Relaxed crystal structures

CsVF6 (R-3), relaxed in r2SCAN:
{"group": "R-3", "cell": {"a": 7.734, "c": 7.888}, "sites": [["Cs", "3a", 0, 0, 0], ["V", "3b", 0, 0, 0.5], ["F", "18f", 0.0508, 0.2082, 0.6321]]}

SrSiF6 (R-3), relaxed in r2SCAN:
{"group": "R-3", "cell": {"a": 6.95, "c": 6.64}, "sites": [["Sr", "3a", 0, 0, 0], ["Si", "3b", 0, 0, 0.5], ["F", "18f", 0.0989, 0.2252, 0.6507]]}

SrGeF6 (P42/m), relaxed in r2SCAN:
{"group": "P4_2/m", "cell": {"a": 4.866, "c": 9.056}, "sites": [["Sr", "2e", 0, 0, 0.25], ["Ge", "2b", 0.5, 0.5, 0], ["F", "4j", 0.2161, 0.2535, 0], ["F", "8k", 0.2979, 0.3298, 0.3612]]}

SrGeF6 (P-1), no spin, relaxed in r2SCAN:
{"group": "P-1", "cell": {"a": 4.661, "b": 4.728, "c": 9.659, "alpha": 102.12, "beta": 98.13, "gamma": 83}, "sites": [["Sr", "2i", -0.103, -0.0393, 0.2641], ["Ge", "1e", 0.5, 0.5, 0], ["Ge", "1h", 0.5, 0.5, 0.5], ["F", "2i", 0.2644, 0.227, -0.005], ["F", "2i", 0.7446, 0.1811, 0.5266], ["F", "2i", 0.3313, 0.2784, 0.3395], ["F", "2i", 0.7532, 0.5855, 0.3953], ["F", "2i", 0.6548, 0.2618, 0.8474], ["F", "2i", 0.2304, 0.6447, 0.8726]]}

SrGeF6 (R-3), relaxed in r2SCAN:
{"group": "R-3", "cell": {"a": 5.312, "c": 14.771}, "sites": [["Sr", "3a", 0, 0, 0], ["Ge", "3b", 0, 0, 0.5], ["F", "18f", 0.3462, 0.3965, 0.0955]]}
